Relaxed surfaces of Hf3Sb (I-4)

Miller indices refer to the conventional cell with roughly a = 11.2 Å, c = 5.7 Å. A slab's termination, or an adsorbate's site, needn't be the most stable one. Unless it was free, the lattice is the bulk crystal's, which may come from another functional.

A (001) slab with Sb8 beyond the crystal's formula (Hf48Sb24), relaxed in r2SCAN:
72
Lattice="11.2032 0 0 0 11.2032 0 0 0 29.4654" pbc="T T F"
Sb 8.611 11.071 7.538
Sb 5.115 8.074 7.702
Sb 1.201 10.273 7.923
Hf 7.457 9.006 9.043
Hf 2.669 8.072 9.07
Sb 3.872 2.03 9.369
Hf 6.776 0.966 9.531
Hf 4.539 10.268 9.591
Sb 3.125 5.462 10.188
Sb 7.948 5.718 10.203
Hf 9.529 11.043 10.23
Hf 1.686 0.395 10.377
Sb 10.8 2.444 10.473
Hf 5.414 7.304 10.632
Sb 0.331 8.923 10.582
Hf 5.601 4.026 10.747
Hf 6.6 10.01 11.735
Hf 8.065 2.306 11.79
Hf 2.065 3.356 11.833
Hf 9.12 7.981 11.824
Hf 3.202 9.215 11.935
Hf 4.868 1.164 11.996
Hf 10.11 4.734 12.234
Hf 1.212 6.685 12.232
Hf 3.943 5.422 13.091
Hf 7.267 5.953 13.077
Sb 8.942 10.949 13.118
Sb 2.327 0.491 13.176
Hf 10.957 1.798 13.413
Sb 6.056 3.407 13.545
Sb 5.222 7.971 13.523
Hf 0.306 9.653 13.473
Hf 0.948 4.514 14.474
Hf 10.306 6.884 14.471
Hf 3.575 2.493 14.748
Hf 8.834 3.647 14.703
Hf 2.414 7.775 14.745
Hf 7.705 8.915 14.745
Hf 6.812 1.005 14.989
Hf 4.44 10.365 15.005
Sb 7.914 6.126 15.913
Hf 1.673 0.377 16.03
Sb 3.354 5.294 15.961
Hf 9.531 11.027 16.035
Sb 10.833 2.4 16.291
Hf 5.905 4.01 16.398
Hf 5.372 7.341 16.368
Sb 0.376 9.009 16.364
Hf 6.601 10.172 17.217
Hf 4.647 1.271 17.257
Hf 2.117 3.268 17.546
Hf 10.156 4.938 17.479
Hf 7.974 2.13 17.626
Hf 1.311 6.665 17.738
Hf 9.018 8.131 17.673
Hf 3.353 9.176 17.662
Hf 7.302 5.648 18.718
Sb 2.412 0.383 18.91
Hf 4.022 5.483 18.851
Sb 8.882 10.866 18.984
Hf 10.938 1.749 19.084
Sb 5.628 8.006 19.249
Hf 0.275 9.596 19.25
Sb 5.864 3.181 19.292
Hf 1.054 4.609 19.882
Hf 10.351 6.839 19.94
Sb 9.299 3.929 20.104
Hf 3.254 2.736 20.407
Hf 2.302 7.523 20.434
Sb 1.053 1.256 21.543
Sb 3.253 5.185 21.772
Sb 0.235 8.668 21.941

A (001) slab with Hf2Sb6 beyond the crystal's formula (Hf44Sb20), relaxed in r2SCAN:
64
Lattice="11.2032 0 0 0 11.2032 0 0 0 26.1977" pbc="T T F"
Hf 1.725 3.475 7.781
Hf 9.478 7.728 7.781
Sb 9.947 4.552 8.116
Sb 1.256 6.651 8.116
Sb 2.295 0.423 8.357
Sb 8.908 10.781 8.357
Sb 6.049 3.309 8.719
Sb 5.154 7.895 8.719
Hf 3.893 5.255 8.889
Hf 7.311 5.948 8.889
Hf 10.927 1.703 9.062
Hf 0.276 9.5 9.062
Hf 3.502 2.442 10.148
Hf 7.701 8.761 10.148
Hf 8.682 3.403 10.388
Hf 0.899 4.388 10.395
Hf 10.304 6.815 10.395
Hf 2.521 7.8 10.388
Hf 6.766 0.979 10.464
Hf 4.437 10.224 10.464
Hf 1.65 0.261 11.331
Hf 9.553 10.943 11.331
Hf 5.824 3.886 11.655
Sb 3.3 5.295 11.667
Sb 7.903 5.908 11.667
Hf 5.379 7.317 11.655
Sb 10.797 2.259 11.951
Sb 0.406 8.944 11.951
Hf 4.641 1.151 12.744
Hf 6.562 10.052 12.744
Hf 7.982 2.049 13.024
Hf 3.221 9.155 13.024
Hf 2.049 3.221 13.173
Hf 9.155 7.982 13.173
Hf 10.052 4.641 13.454
Hf 1.151 6.562 13.454
Sb 2.259 0.406 14.247
Sb 8.944 10.797 14.247
Sb 5.908 3.3 14.531
Hf 3.886 5.379 14.543
Hf 7.317 5.824 14.543
Sb 5.295 7.903 14.531
Hf 10.943 1.65 14.866
Hf 0.261 9.553 14.866
Hf 0.979 4.437 15.734
Hf 10.224 6.766 15.734
Hf 6.815 0.899 15.803
Hf 3.403 2.521 15.81
Hf 7.8 8.682 15.81
Hf 4.388 10.304 15.803
Hf 8.761 3.502 16.05
Hf 2.442 7.701 16.05
Hf 1.703 0.276 17.136
Hf 9.5 10.927 17.136
Hf 5.948 3.893 17.308
Hf 5.255 7.311 17.308
Sb 3.309 5.154 17.479
Sb 7.895 6.049 17.479
Sb 10.781 2.295 17.841
Sb 0.423 8.908 17.841
Sb 4.552 1.256 18.082
Sb 6.651 9.947 18.082
Hf 7.728 1.725 18.417
Hf 3.475 9.478 18.417

A (001) slab with HfSb7 beyond the crystal's formula (Hf46Sb22), relaxed in r2SCAN:
68
Lattice="11.2032 0 0 0 11.2032 0 0 0 26.4566" pbc="T T F"
Sb 8.612 2.426 7.356
Sb 2.691 8.801 7.612
Hf 1.849 3.438 7.777
Sb 9.499 7.447 7.871
Hf 10.262 4.521 8.15
Hf 1.145 6.391 8.134
Sb 2.271 0.444 8.484
Sb 8.805 10.857 8.619
Sb 5.917 3.261 8.85
Sb 5.318 7.802 8.903
Hf 3.875 5.279 8.967
Hf 7.331 5.808 9.015
Hf 10.922 1.627 9.154
Hf 0.156 9.523 9.158
Hf 3.547 2.36 10.293
Hf 7.717 8.771 10.263
Hf 8.76 3.464 10.362
Hf 0.948 4.315 10.401
Hf 2.417 7.645 10.398
Hf 10.427 6.67 10.544
Hf 4.38 10.179 10.538
Hf 6.754 0.944 10.6
Hf 1.632 0.256 11.459
Hf 9.527 10.866 11.507
Hf 5.88 3.886 11.757
Sb 3.333 5.239 11.781
Sb 7.945 5.897 11.772
Hf 5.398 7.272 11.805
Sb 10.774 2.22 12.048
Sb 0.423 8.9 12.034
Hf 4.645 1.104 12.838
Hf 6.552 10.039 12.799
Hf 7.961 2.001 13.138
Hf 3.236 9.13 13.132
Hf 2.066 3.191 13.29
Hf 9.163 7.956 13.283
Hf 10.067 4.61 13.535
Hf 1.168 6.515 13.559
Sb 2.234 0.398 14.359
Sb 8.902 10.741 14.431
Sb 5.897 3.303 14.624
Hf 7.284 5.848 14.645
Hf 3.913 5.418 14.657
Sb 5.346 7.976 14.652
Hf 0.271 9.506 14.898
Hf 10.898 1.605 14.95
Hf 0.979 4.36 15.814
Hf 10.222 6.633 15.768
Hf 4.436 10.427 15.878
Hf 3.505 2.366 16.034
Hf 6.807 0.963 16.084
Hf 8.82 3.553 16.081
Hf 7.865 8.645 16.149
Hf 2.294 7.689 16.174
Hf 1.6 0.043 17.247
Hf 5.866 3.879 17.428
Hf 5.331 7.236 17.355
Hf 9.467 11.044 17.397
Sb 3.288 5.264 17.525
Sb 7.9 5.945 17.603
Sb 11.128 8.722 17.726
Sb 10.793 2.353 17.882
Hf 4.773 1.033 18.34
Hf 6.645 10.097 18.257
Sb 3.686 9.381 18.511
Hf 7.81 1.939 18.684
Sb 2.407 2.551 18.85
Sb 8.319 10.955 20.331

A (001) slab with Sb4 beyond the crystal's formula (Hf48Sb20), relaxed in r2SCAN:
68
Lattice="11.2032 0 0 0 11.2032 0 0 0 26.6336" pbc="T T F"
Sb 8.767 0.27 7.539
Sb 2.436 10.933 7.539
Sb 6.046 3.186 7.677
Sb 5.157 8.017 7.677
Hf 0.173 1.504 8.077
Hf 11.03 9.7 8.077
Hf 3.641 2.208 9.002
Hf 8.725 3.271 9.045
Hf 2.478 7.933 9.045
Hf 7.562 8.995 9.002
Hf 0.707 4.373 9.276
Hf 10.497 6.83 9.276
Hf 6.674 1 9.531
Hf 4.529 10.203 9.531
Sb 3.357 5.182 9.963
Sb 7.846 6.021 9.963
Hf 1.694 0.268 10.374
Hf 9.509 10.936 10.374
Hf 5.925 3.901 10.57
Hf 5.278 7.302 10.57
Sb 10.75 2.24 10.836
Sb 0.454 8.963 10.836
Hf 4.638 1.201 11.691
Hf 6.565 10.002 11.691
Hf 8.031 2.077 11.922
Hf 2.075 3.224 11.864
Hf 9.128 7.979 11.864
Hf 3.172 9.126 11.922
Hf 9.98 4.749 12.029
Hf 1.223 6.454 12.029
Hf 3.978 5.323 12.954
Hf 7.226 5.88 12.954
Sb 2.297 0.39 13.202
Sb 8.906 10.814 13.202
Sb 5.991 3.304 13.432
Sb 5.212 7.899 13.432
Hf 10.924 1.624 13.679
Hf 0.279 9.579 13.679
Hf 0.853 4.378 14.605
Hf 10.35 6.825 14.605
Hf 3.525 2.429 14.711
Hf 7.679 8.774 14.711
Hf 8.826 3.526 14.769
Hf 2.378 7.677 14.769
Hf 6.803 0.963 14.943
Hf 4.4 10.24 14.943
Sb 3.362 5.148 15.797
Sb 7.842 6.055 15.797
Hf 1.701 0.323 16.063
Hf 9.503 10.88 16.063
Hf 5.869 3.907 16.26
Hf 5.334 7.296 16.26
Sb 10.784 2.245 16.671
Sb 0.419 8.958 16.671
Hf 4.601 1.072 17.103
Hf 6.602 10.131 17.103
Hf 9.974 4.895 17.357
Hf 1.229 6.308 17.357
Hf 7.809 1.961 17.631
Hf 2.331 3.123 17.589
Hf 8.872 8.08 17.589
Hf 3.394 9.242 17.631
Hf 7.105 5.429 18.557
Hf 4.098 5.774 18.557
Sb 2.416 0.445 18.957
Sb 8.787 10.758 18.957
Sb 5.332 3.165 19.095
Sb 5.871 8.038 19.095

A (001) slab with Hf2Sb8 beyond the crystal's formula (Hf38Sb20), relaxed in r2SCAN:
58
Lattice="11.2032 0 0 0 11.2032 0 0 0 26.6336" pbc="T T F"
Sb 8.525 10.842 7.577
Sb 2.556 11.026 7.633
Sb 5.102 7.902 7.747
Sb 5.95 3.29 7.788
Hf 3.69 2.123 9.009
Hf 2.619 8.195 9.068
Hf 7.447 8.736 9.084
Hf 6.735 1.051 9.443
Hf 4.606 10.203 9.603
Sb 3.042 5.305 10.077
Hf 9.432 10.941 10.225
Hf 1.72 0.246 10.311
Sb 7.974 5.825 10.252
Sb 10.776 2.304 10.443
Hf 5.684 3.973 10.541
Sb 0.322 8.924 10.593
Hf 5.277 7.235 10.67
Hf 4.674 1.2 11.742
Hf 8.085 2.171 11.848
Hf 2.04 3.224 11.806
Hf 6.555 9.941 11.769
Hf 9.125 7.95 11.871
Hf 3.177 9.13 11.951
Hf 10.089 4.637 12.215
Hf 1.206 6.64 12.231
Hf 3.866 5.305 13.102
Sb 8.952 10.818 13.098
Sb 2.256 0.419 13.178
Hf 7.305 5.906 13.161
Hf 10.901 1.737 13.408
Sb 6.003 3.345 13.449
Sb 5.184 7.861 13.541
Hf 0.288 9.485 13.595
Hf 1.013 4.487 14.375
Hf 10.198 6.795 14.434
Hf 3.465 2.494 14.726
Hf 8.861 3.554 14.72
Hf 7.697 8.799 14.726
Hf 6.864 0.972 14.833
Hf 2.376 7.645 14.879
Hf 4.405 10.302 14.918
Hf 9.582 10.914 15.987
Hf 1.636 0.101 16.074
Sb 3.348 5.172 16.13
Sb 7.922 5.944 16.111
Sb 10.993 2.399 16.331
Hf 5.904 3.839 16.338
Hf 5.378 7.33 16.384
Sb 0.302 8.67 16.592
Hf 6.614 10.266 17.048
Hf 4.531 1.166 17.171
Hf 8.094 1.901 17.514
Hf 8.615 8.275 17.617
Hf 3.513 9.357 17.666
Sb 2.282 0.414 18.834
Sb 8.913 10.78 18.901
Sb 5.97 2.963 19.006
Sb 5.81 8.231 19.045

A (001) slab with HfSb9 beyond the crystal's formula (Hf46Sb24), relaxed in r2SCAN:
70
Lattice="11.2032 0 0 0 11.2032 0 0 0 29.4654" pbc="T T F"
Sb 8.779 11.017 7.614
Sb 5.225 7.921 7.751
Sb 5.792 3.205 7.961
Hf 7.543 8.932 8.997
Hf 6.762 0.864 9.449
Sb 3.722 1.76 9.356
Hf 4.6 10.035 9.547
Sb 8.018 5.469 10.318
Hf 9.542 10.881 10.326
Sb 3.09 5.749 10.37
Sb 0.398 8.822 10.42
Hf 1.567 0.234 10.529
Sb 10.785 2.314 10.454
Hf 5.637 7.173 10.525
Hf 5.408 3.958 10.66
Hf 6.616 9.919 11.726
Hf 8.063 2.202 11.788
Hf 2.082 3.301 11.801
Hf 9.164 7.839 11.813
Hf 3.122 8.912 11.78
Hf 4.857 1.045 11.959
Hf 10.123 4.559 12.267
Hf 1.068 6.59 12.308
Sb 2.372 0.265 13.208
Hf 3.901 5.314 13.187
Hf 7.292 5.842 13.156
Sb 8.926 10.873 13.173
Hf 11.013 1.664 13.386
Sb 5.227 7.858 13.435
Hf 0.279 9.489 13.377
Sb 6.029 3.299 13.477
Hf 0.977 4.41 14.48
Hf 10.255 6.742 14.515
Hf 3.551 2.364 14.731
Hf 8.822 3.501 14.731
Hf 2.408 7.67 14.733
Hf 7.717 8.782 14.738
Hf 6.792 0.924 14.974
Hf 4.469 10.201 14.978
Sb 3.32 5.178 16.037
Sb 7.877 5.98 15.985
Hf 1.707 0.241 16.083
Hf 9.529 10.97 16.088
Sb 10.918 2.326 16.263
Hf 5.869 3.86 16.309
Hf 5.338 7.252 16.284
Sb 0.322 8.886 16.295
Hf 4.609 1.022 17.172
Hf 6.64 10.071 17.192
Hf 10.139 4.816 17.508
Hf 7.896 2.033 17.666
Hf 2.275 3.075 17.688
Hf 1.262 6.573 17.744
Hf 9.003 8.006 17.67
Hf 3.355 9.116 17.659
Hf 7.233 5.365 18.812
Hf 10.954 1.521 18.938
Hf 4.014 5.586 18.939
Sb 2.368 0.356 19.045
Sb 8.879 10.732 19.018
Sb 5.448 3.04 19.117
Sb 5.718 7.964 19.134
Hf 0.315 9.496 19.146
Hf 1.158 4.554 19.922
Hf 10.328 6.717 20.023
Sb 9.433 3.677 20.113
Hf 2.26 7.493 20.475
Sb 7.989 5.742 21.513
Sb 3.273 5.175 21.717
Sb 0.18 8.733 21.859

A (001) slab with Sb2 beyond the crystal's formula (Hf48Sb18), relaxed in r2SCAN:
66
Lattice="11.2032 0 0 0 11.2032 0 0 0 29.4654" pbc="T T F"
Sb 2.954 0.339 7.632
Hf 3.76 2.423 9.322
Hf 7.465 9.061 9.364
Hf 4.586 10.186 9.634
Hf 6.689 0.94 9.652
Sb 8.026 5.903 10.043
Sb 3.275 5.36 10.103
Hf 1.767 0.361 10.271
Sb 10.727 2.25 10.394
Sb 0.481 8.915 10.369
Hf 9.49 10.831 10.503
Hf 5.472 7.266 10.697
Hf 5.912 3.98 10.764
Hf 2.005 3.227 11.768
Hf 9.181 7.959 11.766
Hf 4.717 1.21 11.857
Hf 8.072 2.088 11.903
Hf 3.135 9.03 11.855
Hf 6.506 10.027 11.914
Hf 1.141 6.562 12.143
Hf 10.037 4.583 12.154
Hf 3.959 5.288 13.047
Hf 7.259 5.85 13.022
Sb 2.295 0.348 13.179
Hf 0.273 9.477 13.325
Sb 8.904 10.819 13.293
Hf 10.932 1.686 13.377
Sb 5.189 7.875 13.544
Sb 6.016 3.268 13.579
Hf 0.928 4.406 14.391
Hf 10.26 6.742 14.367
Hf 2.396 7.631 14.637
Hf 8.805 3.501 14.678
Hf 3.525 2.371 14.794
Hf 7.653 8.78 14.819
Hf 6.755 0.912 15.109
Hf 4.419 10.244 15.064
Sb 3.297 5.159 15.91
Sb 7.901 5.989 15.893
Hf 1.692 0.257 16.087
Hf 9.482 10.911 16.14
Sb 0.354 8.885 16.172
Sb 10.818 2.274 16.288
Hf 5.881 3.936 16.43
Hf 5.315 7.236 16.431
Hf 4.592 1.119 17.307
Hf 6.571 10.012 17.326
Hf 1.143 6.481 17.544
Hf 2.131 3.112 17.594
Hf 9.959 4.694 17.611
Hf 9.079 8.049 17.572
Hf 7.935 1.979 17.721
Hf 3.201 9.16 17.672
Hf 7.186 5.894 18.71
Hf 3.902 5.443 18.753
Hf 0.332 9.461 18.964
Sb 2.24 0.455 19.063
Sb 8.907 10.697 19.103
Hf 10.8 1.74 19.197
Sb 5.803 3.254 19.373
Sb 5.249 8.004 19.413
Hf 0.991 4.562 19.824
Hf 10.236 6.659 19.817
Hf 8.744 3.74 20.147
Hf 2.114 7.443 20.094
Sb 10.836 2.937 21.83

A (001) slab with HfSb5 beyond the crystal's formula (Hf46Sb20), relaxed in r2SCAN:
66
Lattice="11.2032 0 0 0 11.2032 0 0 0 26.6336" pbc="T T F"
Sb 8.781 0.031 7.564
Sb 2.405 11.17 7.552
Sb 6.127 3.174 7.655
Sb 5.08 7.979 7.704
Hf 11.198 9.761 8.073
Hf 3.768 2.222 9.003
Hf 7.495 8.925 9.013
Hf 8.651 3.217 9.056
Hf 2.442 7.837 9.11
Hf 10.542 6.873 9.304
Hf 0.806 4.517 9.447
Hf 6.709 0.95 9.507
Hf 4.505 10.178 9.534
Sb 3.489 5.16 9.923
Sb 7.889 5.989 9.976
Hf 1.707 0.324 10.333
Hf 9.471 10.903 10.373
Hf 5.973 3.89 10.596
Hf 5.323 7.292 10.627
Sb 10.781 2.222 10.682
Sb 0.454 9.012 10.864
Hf 4.657 1.172 11.676
Hf 6.55 9.974 11.692
Hf 2.083 3.237 11.828
Hf 8.054 2.09 11.9
Hf 9.123 7.987 11.864
Hf 3.176 9.134 11.937
Hf 1.255 6.453 11.956
Hf 10.021 4.71 12.056
Hf 3.96 5.307 12.997
Hf 7.231 5.871 12.96
Sb 2.294 0.427 13.165
Sb 8.909 10.822 13.188
Sb 5.992 3.288 13.43
Sb 5.186 7.881 13.482
Hf 10.923 1.683 13.609
Hf 0.287 9.61 13.702
Hf 0.887 4.399 14.621
Hf 3.528 2.442 14.717
Hf 10.347 6.841 14.652
Hf 7.689 8.766 14.708
Hf 8.82 3.531 14.761
Hf 2.371 7.699 14.814
Hf 6.813 0.946 14.946
Hf 4.41 10.256 14.952
Sb 7.805 6.05 15.797
Sb 3.398 5.177 15.915
Hf 1.706 0.366 16.017
Hf 9.506 10.919 16.026
Hf 5.91 3.863 16.251
Hf 5.285 7.303 16.31
Sb 10.802 2.276 16.636
Sb 0.438 9.089 16.743
Hf 4.639 1.104 17.116
Hf 6.617 10.103 17.106
Hf 1.096 6.4 17.162
Hf 9.945 4.93 17.35
Hf 2.383 3.052 17.549
Hf 8.97 8.039 17.544
Hf 7.867 1.885 17.628
Hf 3.376 9.364 17.631
Hf 7.039 5.583 18.573
Sb 8.809 10.678 18.944
Sb 2.411 0.529 18.963
Sb 5.544 3.176 19.058
Sb 5.634 8 19.09

A (001) slab with Hf2Sb4 beyond the crystal's formula (Hf50Sb20), relaxed in r2SCAN:
70
Lattice="11.2032 0 0 0 11.2032 0 0 0 26.6336" pbc="T T F"
Sb 8.777 0.341 7.514
Sb 2.382 10.834 7.524
Sb 6.005 3.278 7.619
Sb 5.174 7.844 7.621
Hf 3.999 5.242 7.736
Hf 0.212 1.513 8.027
Hf 10.946 9.667 8.04
Hf 8.773 3.249 9.013
Hf 2.42 7.855 8.956
Hf 7.64 9.009 8.974
Hf 3.439 2.327 9.052
Hf 0.926 4.332 9.116
Hf 10.556 6.784 9.118
Hf 6.647 1.037 9.449
Hf 4.533 10.161 9.441
Sb 7.94 5.985 9.969
Hf 1.688 0.234 10.359
Sb 3.282 5.295 10.382
Hf 9.525 10.976 10.357
Hf 5.884 3.943 10.547
Hf 5.381 7.283 10.547
Sb 0.441 8.915 10.743
Sb 10.804 2.285 10.778
Hf 4.625 1.199 11.641
Hf 6.577 10.027 11.624
Hf 9.132 7.968 11.826
Hf 8.023 2.11 11.865
Hf 3.201 9.099 11.865
Hf 2.077 3.223 11.971
Hf 10.004 4.72 12.079
Hf 1.164 6.501 12.141
Hf 7.258 5.854 12.973
Hf 4.009 5.349 13.147
Sb 2.329 0.366 13.213
Sb 8.874 10.867 13.192
Sb 5.974 3.275 13.437
Sb 5.269 7.933 13.427
Hf 0.246 9.606 13.507
Hf 10.949 1.652 13.642
Hf 10.27 6.776 14.458
Hf 0.853 4.415 14.572
Hf 2.386 7.684 14.701
Hf 7.726 8.804 14.749
Hf 3.502 2.426 14.789
Hf 8.841 3.532 14.767
Hf 6.78 0.971 15.005
Hf 4.402 10.222 14.997
Sb 7.857 6.034 15.827
Sb 3.279 5.193 15.923
Hf 1.655 0.275 16.105
Hf 9.522 10.987 16.075
Hf 5.815 3.913 16.277
Hf 5.352 7.275 16.274
Sb 0.289 8.873 16.259
Sb 10.814 2.341 16.654
Hf 4.575 1.04 17.191
Hf 6.647 10.127 17.181
Hf 9.993 4.96 17.47
Hf 7.802 2.041 17.647
Hf 1.256 6.543 17.566
Hf 3.271 9.036 17.591
Hf 2.345 3.14 17.654
Hf 8.925 8.006 17.656
Hf 7.135 5.348 18.56
Hf 4.094 5.804 18.641
Hf 0.344 9.624 18.895
Sb 2.334 0.4 19.031
Sb 8.943 10.772 19.001
Sb 5.272 3.169 19.129
Sb 5.969 7.984 19.101

A (001) slab with HfSb15 beyond the crystal's formula (Hf40Sb28), relaxed in r2SCAN:
68
Lattice="11.2032 0 0 0 11.2032 0 0 0 26.4566" pbc="T T F"
Sb 9.622 2.184 7.038
Sb 1.581 9.019 7.038
Sb 2.251 3.314 7.908
Sb 8.952 7.89 7.908
Sb 9.781 4.915 8.033
Sb 1.422 6.288 8.033
Sb 8.627 0.169 8.843
Sb 2.576 11.034 8.843
Sb 6.091 3.239 8.933
Sb 5.112 7.964 8.933
Hf 0.21 1.572 9.139
Hf 4.075 5.258 9.079
Hf 7.128 5.945 9.079
Hf 10.993 9.631 9.139
Hf 8.79 3.299 10.218
Hf 2.413 7.904 10.218
Hf 3.594 2.296 10.407
Hf 0.86 4.396 10.386
Hf 10.343 6.807 10.386
Hf 7.609 8.908 10.407
Hf 6.663 1.029 10.812
Hf 4.54 10.174 10.812
Hf 1.689 0.223 11.588
Hf 9.514 10.98 11.588
Sb 3.236 5.325 11.732
Sb 7.968 5.878 11.732
Hf 5.824 3.939 11.837
Hf 5.379 7.264 11.837
Sb 10.831 2.27 11.975
Sb 0.372 8.933 11.975
Hf 4.639 1.137 13.027
Hf 6.564 10.066 13.027
Hf 8.028 2.105 13.209
Hf 2.105 3.175 13.247
Hf 9.098 8.028 13.247
Hf 3.175 9.098 13.209
Hf 10.066 4.639 13.43
Hf 1.137 6.564 13.43
Sb 2.27 0.372 14.482
Sb 8.933 10.831 14.482
Hf 3.939 5.379 14.619
Hf 7.264 5.824 14.619
Sb 5.878 3.236 14.725
Sb 5.325 7.968 14.725
Hf 10.98 1.689 14.869
Hf 0.223 9.514 14.869
Hf 1.029 4.54 15.644
Hf 10.174 6.663 15.644
Hf 8.908 3.594 16.05
Hf 2.296 7.609 16.05
Hf 6.807 0.86 16.071
Hf 4.396 10.343 16.071
Hf 3.299 2.413 16.239
Hf 7.904 8.79 16.239
Hf 9.631 0.21 17.317
Hf 1.572 10.993 17.317
Hf 5.945 4.075 17.378
Hf 5.258 7.128 17.378
Sb 3.239 5.112 17.523
Sb 7.964 6.091 17.523
Sb 0.169 2.576 17.614
Sb 11.034 8.627 17.614
Sb 4.915 1.422 18.424
Sb 6.288 9.781 18.424
Sb 7.89 2.251 18.548
Sb 3.314 8.952 18.548
Sb 2.184 1.581 19.419
Sb 9.019 9.622 19.419
